Relaxed crystal structures

SrWBS5 (Cmme), relaxed in r2SCAN:
{"group": "Cmme", "cell": {"a": 5.408, "b": 12.174, "c": 11.045}, "sites": [["Sr", "4g", 0, 0.25, 0.3192], ["W", "4e", 0.25, 0.25, 0], ["B", "4b", 0.25, 0, 0.5], ["S", "4g", 0, 0.25, 0.8228], ["S", "8m", 0, 0.091, 0.5777], ["S", "8m", 0, 0.1091, 0.0957]]}

SrWBS5 (P1), relaxed in r2SCAN:
{"group": "P1", "cell": {"a": 6.472, "b": 6.361, "c": 20.396, "alpha": 99.01, "beta": 84.83, "gamma": 121.32}, "sites": [["Sr", "1a", 0.356, 0.585, 0.578], ["Sr", "1a", 0.8251, 0.2573, 0.7332], ["Sr", "1a", 0.8288, 0.6535, 0.3968], ["Sr", "1a", 0.3598, 0.9809, 0.2413], ["B", "1a", -0.0287, 0.9085, 0.5753], ["B", "1a", 0.1627, 0.9133, 0.7277], ["B", "1a", 1.2131, 0.3298, 0.3994], ["B", "1a", 1.0216, 0.3246, 0.2469], ["S", "1a", 0.8484, 0.1065, 0.5908], ["S", "1a", 0.3032, 0.0452, 0.5891], ["S", "1a", 0.8227, 0.5918, 0.5397], ["S", "1a", 0.3472, 0.2181, 0.6868], ["S", "1a", 0.8722, 0.828, 0.7594], ["S", "1a", 0.3149, 0.7454, 0.7278], ["S", "1a", 0.3363, 1.132, 0.3837], ["S", "1a", 0.3616, 0.6464, 0.4349], ["S", "1a", -0.1188, 0.1928, 0.3855], ["S", "1a", 0.8373, 1.0202, 0.2878], ["S", "1a", 0.3114, 0.409, 0.2146], ["S", "1a", 0.8704, 0.4938, 0.2471], ["W", "1a", 0.4332, 0.048, -0.0116], ["W", "1a", 0.9336, 0.0479, -0.0117], ["W", "1a", 0.4329, 0.5473, -0.0121], ["W", "1a", 0.9342, 0.5477, -0.0127], ["S", "1a", 0.0969, -0.0817, 0.0656], ["S", "1a", 0.5965, -0.0807, 0.0659], ["S", "1a", 0.0973, 0.4212, 0.065], ["S", "1a", 0.5996, 0.4216, 0.0648], ["S", "1a", 0.103, 0.344, 0.9102], ["S", "1a", 0.603, 0.3442, 0.9101], ["S", "1a", 0.1046, 0.8471, 0.9108], ["S", "1a", 0.6031, 0.8465, 0.9113]]}

SrWBS5 (C2/m), relaxed in r2SCAN:
{"group": "C2/m", "cell": {"a": 11.793, "b": 6.359, "c": 10.323, "beta": 114.57}, "sites": [["Sr", "4i", 0.1961, 0, 0.6295], ["W", "4i", 0.0218, 0, 0.8711], ["B", "4i", 0.5288, 0, 0.6804], ["S", "4g", 0, 0.2737, 0], ["S", "4i", 0.2171, 0, 0.9289], ["S", "4i", 0.6824, 0, 0.6968], ["S", "8j", -0.0609, 0.2473, 0.6578]]}

SrBS3 (P-1), no spin, relaxed in r2SCAN:
{"group": "P-1", "cell": {"a": 6.665, "b": 6.422, "c": 13.465, "alpha": 90.48, "beta": 106.34, "gamma": 122.96}, "sites": [["Sr", "2i", 0.8981, 0.9819, 0.1424], ["Sr", "2i", 0.5741, 0.7209, 0.3944], ["B", "2i", 0.4989, 0.3014, 0.1407], ["B", "2i", 0.9138, 0.3574, 0.3822], ["S", "2i", 0.4117, 0.5101, 0.1666], ["S", "2i", 0.8422, 0.4313, 0.1635], ["S", "2i", 0.2905, 0.9742, 0.0796], ["S", "2i", 1.0395, 0.6477, 0.3171], ["S", "2i", 0.6433, 0.2465, 0.4197], ["S", "2i", 1.0615, 0.1891, 0.3806]]}

SrWBS5 (Pc), relaxed in r2SCAN:
{"group": "Pc", "cell": {"a": 20.738, "b": 6.371, "c": 5.425, "beta": 90.97}, "sites": [["Sr", "2a", 0.602, 0.7559, 0], ["Sr", "2a", 0.4046, 0.7441, -0.0337], ["S", "2a", 0.5062, 0.3712, 0.115], ["S", "2a", 0.5004, 0.1288, 0.8512], ["S", "2a", 0.6695, 0.1767, 0.0104], ["S", "2a", 0.7568, 0.8308, 0.0191], ["B", "2a", 0.719, -0.0022, 0.2693], ["S", "2a", 0.3371, 0.3233, -0.0442], ["S", "2a", 0.2497, 0.6691, -0.0529], ["B", "2a", 0.2876, 0.5022, 0.6969], ["W", "2a", 0.004, 0.1251, 0.9018], ["W", "2a", 0.0042, 0.6251, 0.9021], ["S", "2a", 0.0796, 0.1247, 0.2408], ["S", "2a", 0.0797, 0.625, 0.2415], ["S", "2a", 0.9285, 0.1251, 0.2312], ["S", "2a", 0.9285, 0.6246, 0.2315]]}

SrBS3 (P-1), no spin, relaxed in r2SCAN:
{"group": "P-1", "cell": {"a": 5.725, "b": 6.094, "c": 8.109, "alpha": 89.66, "beta": 74.14, "gamma": 111.27}, "sites": [["Sr", "2i", 0.282, 0.623, 0.1524], ["B", "2i", 0.44, 0.183, 0.2666], ["S", "2i", 0.2159, 0.095, 0.1381], ["S", "2i", 0.7004, 0.4688, 0.2278], ["S", "2i", 0.3461, 0.9518, 0.4446]]}

SrBS3 (C2/c), no spin, relaxed in r2SCAN:
{"group": "C2/c", "cell": {"a": 11.633, "b": 6.128, "c": 14.33, "beta": 104.17}, "sites": [["Sr", "8f", 0.6971, 0.9485, 0.0935], ["B", "8f", 0.3632, 0.9632, 0.1357], ["S", "8f", 0.2052, 0.9493, 0.0872], ["S", "8f", 0.4594, 0.1548, 0.103], ["S", "8f", 0.4075, 0.7447, 0.2273]]}

SrWBS5 (P-1), relaxed in r2SCAN:
{"group": "P-1", "cell": {"a": 6.361, "b": 6.296, "c": 41.295, "alpha": 86.17, "beta": 93.05, "gamma": 119.19}, "sites": [["Sr", "2i", 0.3488, 0.6031, 0.0313], ["Sr", "2i", 0.3343, 0.0505, 0.1388], ["Sr", "2i", 0.0155, 0.4923, 0.2018], ["Sr", "2i", 0.0215, -0.0299, 0.3025], ["B", "2i", 0.6256, 0.2498, 0.0456], ["B", "2i", 0.0535, 0.4345, 0.125], ["B", "2i", 0.2992, 0.1074, 0.2151], ["B", "2i", 0.7418, 0.3049, 0.2941], ["S", "2i", 0.3308, 0.0977, 0.0272], ["S", "2i", 0.8474, 0.5535, 0.0363], ["S", "2i", 0.6644, 0.045, 0.0771], ["S", "2i", 0.3456, 0.5608, 0.1442], ["S", "2i", 0.8262, 0.506, 0.1333], ["S", "2i", 0.0238, 0.2213, 0.0935], ["S", "2i", 0.0057, -0.0195, 0.1963], ["S", "2i", 0.5254, 0.0343, 0.207], ["S", "2i", 0.3302, 0.3266, 0.2457], ["S", "2i", 0.0511, 0.4815, 0.306], ["S", "2i", 0.5295, 0.0051, 0.3057], ["S", "2i", 0.6899, 0.5036, 0.2625], ["W", "2i", 0.1525, 0.3611, 0.4208], ["W", "2i", 0.6536, 0.3605, 0.4204], ["W", "2i", 0.1541, 0.8608, 0.4206], ["W", "2i", 0.653, 0.8619, 0.4207], ["S", "2i", 0.3126, 0.2076, 0.3826], ["S", "2i", 0.8148, 0.2073, 0.3827], ["S", "2i", 0.3146, 0.7071, 0.3829], ["S", "2i", 0.8147, 0.7094, 0.3825], ["S", "2i", 0.3284, 0.1813, 0.4584], ["S", "2i", 0.8269, 0.1815, 0.4586], ["S", "2i", 0.3276, 0.6813, 0.4587], ["S", "2i", 0.8275, 0.6806, 0.4583]]}

SrWBS5 (P-1), relaxed in r2SCAN:
{"group": "P-1", "cell": {"a": 6.366, "b": 6.269, "c": 41.797, "alpha": 90.07, "beta": 92.7, "gamma": 119.79}, "sites": [["Sr", "2i", 0.3632, 0.6203, 0.0322], ["Sr", "2i", 0.0273, 0.9129, 0.0899], ["Sr", "2i", 0.6937, 0.2882, 0.1487], ["Sr", "2i", 0.4079, 0.7646, 0.2107], ["B", "2i", 0.6088, 0.2345, 0.0473], ["B", "2i", 0.4494, 0.6546, 0.1326], ["B", "2i", 0.6463, 0.3799, 0.2263], ["B", "2i", 0.4339, 0.4597, 0.2849], ["S", "2i", 0.3169, 0.1111, 0.025], ["S", "2i", 0.8498, 0.5361, 0.037], ["S", "2i", 0.6426, 0.0481, 0.0781], ["S", "2i", 0.7393, 0.8252, 0.1554], ["S", "2i", 0.2066, 0.7127, 0.1426], ["S", "2i", 0.4187, 0.435, 0.1018], ["S", "2i", 0.3642, 0.2326, 0.2034], ["S", "2i", 0.8972, 0.3407, 0.2186], ["S", "2i", 0.6918, 0.6093, 0.2603], ["S", "2i", 0.2617, 0.1331, 0.2941], ["S", "2i", 0.3337, 0.6437, 0.3071], ["S", "2i", 0.4962, 0.9884, 0.2838], ["W", "2i", 0.1343, 0.0665, 0.4216], ["W", "2i", 0.6346, 0.0667, 0.4215], ["W", "2i", 0.1345, 0.5667, 0.4215], ["W", "2i", 0.6345, 0.5667, 0.4215], ["S", "2i", 0.2862, 0.3918, 0.3841], ["S", "2i", 0.7864, 0.3925, 0.3839], ["S", "2i", 0.2864, 0.893, 0.3841], ["S", "2i", 0.7868, 0.8928, 0.384], ["S", "2i", 0.3178, 0.4091, 0.4591], ["S", "2i", 0.8177, 0.4089, 0.459], ["S", "2i", 0.3178, 0.9087, 0.4591], ["S", "2i", 0.8173, 0.9087, 0.4591]]}

SrBS3 (P-1), no spin, relaxed in r2SCAN:
{"group": "P-1", "cell": {"a": 6.033, "b": 6.082, "c": 28.208, "alpha": 91.15, "beta": 95.82, "gamma": 113.25}, "sites": [["Sr", "2i", 0.3808, 0.6399, 0.0469], ["Sr", "2i", 0.1426, 0.9455, 0.136], ["Sr", "2i", 0.9221, 0.2692, 0.2251], ["Sr", "2i", 0.7228, 0.5954, 0.3183], ["B", "2i", 0.6228, 0.239, 0.0736], ["B", "2i", 0.4964, 0.4862, 0.1982], ["B", "2i", 0.1374, 0.3737, 0.3425], ["B", "2i", 0.464, 0.6106, 0.432], ["S", "2i", 0.3211, 0.1199, 0.0386], ["S", "2i", 0.8386, 0.5306, 0.0586], ["S", "2i", 0.6726, 0.0543, 0.1197], ["S", "2i", 0.4103, 0.2199, 0.2334], ["S", "2i", 0.8021, 0.7165, 0.2137], ["S", "2i", 0.2676, 0.49, 0.1518], ["S", "2i", 0.2363, 0.6409, 0.3108], ["S", "2i", 0.8495, 0.1306, 0.3283], ["S", "2i", 0.3564, 0.3401, 0.3932], ["S", "2i", 0.2986, 0.7895, 0.4466], ["S", "2i", 0.7628, 0.7227, 0.4662], ["S", "2i", 0.9345, 0.5442, 0.4289]]}

SrWBS5 (P-1), relaxed in r2SCAN:
{"group": "P-1", "cell": {"a": 6.241, "b": 6.342, "c": 40.313, "alpha": 93.83, "beta": 90.52, "gamma": 117.84}, "sites": [["Sr", "2i", 0.3581, 0.6281, 0.0327], ["Sr", "2i", 0.1024, 0.9586, 0.093], ["Sr", "2i", 0.8172, 0.2467, 0.1523], ["Sr", "2i", 0.6077, 0.5807, 0.2238], ["B", "2i", 0.5989, 0.2462, 0.0496], ["B", "2i", 0.4384, 0.4952, 0.1358], ["B", "2i", 0.4215, 0.0924, 0.2593], ["B", "2i", 0.9517, 0.1215, 0.2511], ["S", "2i", 0.3108, 0.1184, 0.0252], ["S", "2i", 0.8266, 0.5441, 0.0404], ["S", "2i", 0.6278, 0.0619, 0.0803], ["S", "2i", 0.3225, 0.2344, 0.1601], ["S", "2i", 0.7502, 0.7212, 0.1463], ["S", "2i", 0.2232, 0.4988, 0.1053], ["S", "2i", 0.6902, 0.1263, 0.2243], ["S", "2i", 0.131, 0.9601, 0.2307], ["S", "2i", 0.1775, 0.4403, 0.2644], ["S", "2i", 0.4306, 0.3517, 0.2867], ["S", "2i", 0.5162, 0.9927, 0.2976], ["S", "2i", 0.7971, 0.9177, 0.285], ["W", "2i", 0.1401, 0.2854, 0.4188], ["W", "2i", 0.6398, 0.2852, 0.4187], ["W", "2i", 0.14, 0.7852, 0.4187], ["W", "2i", 0.64, 0.7852, 0.4187], ["S", "2i", 0.2939, 0.0943, 0.3799], ["S", "2i", 0.7947, 0.0944, 0.38], ["S", "2i", 0.2942, 0.5941, 0.3799], ["S", "2i", 0.7943, 0.5941, 0.3798], ["S", "2i", 0.3201, 0.139, 0.4575], ["S", "2i", 0.82, 0.139, 0.4575], ["S", "2i", 0.3203, 0.6393, 0.4575], ["S", "2i", 0.8201, 0.639, 0.4575]]}

SrWBS5 (P21/c), relaxed in r2SCAN:
{"group": "P2_1/c", "cell": {"a": 6.085, "b": 22.547, "c": 12.359, "beta": 112.75}, "sites": [["Sr", "4e", 0.1098, 0.1512, 0.1162], ["Sr", "4e", 0.1767, 0.6284, 0.0769], ["W", "4e", 0.0639, 0.0535, 0.7388], ["W", "4e", 0.0626, 0.1786, 0.7583], ["B", "4e", 0.2642, 0.2071, 0.3722], ["B", "4e", 0.2955, 0.563, 0.3311], ["S", "4e", 0.0692, 0.6103, 0.6415], ["S", "4e", 0.0727, 0.246, 0.9203], ["S", "4e", 0.1043, 0.5228, 0.3878], ["S", "4e", 0.2387, 0.7114, 0.8872], ["S", "4e", 0.2417, 0.5319, 0.9141], ["S", "4e", 0.2848, 0.1212, 0.6819], ["S", "4e", 0.2824, 0.1282, 0.3784], ["S", "4e", 0.3684, 0.6402, 0.3538], ["S", "4e", 0.3758, 0.515, 0.234], ["S", "4e", 0.3918, 0.2474, 0.7891]]}
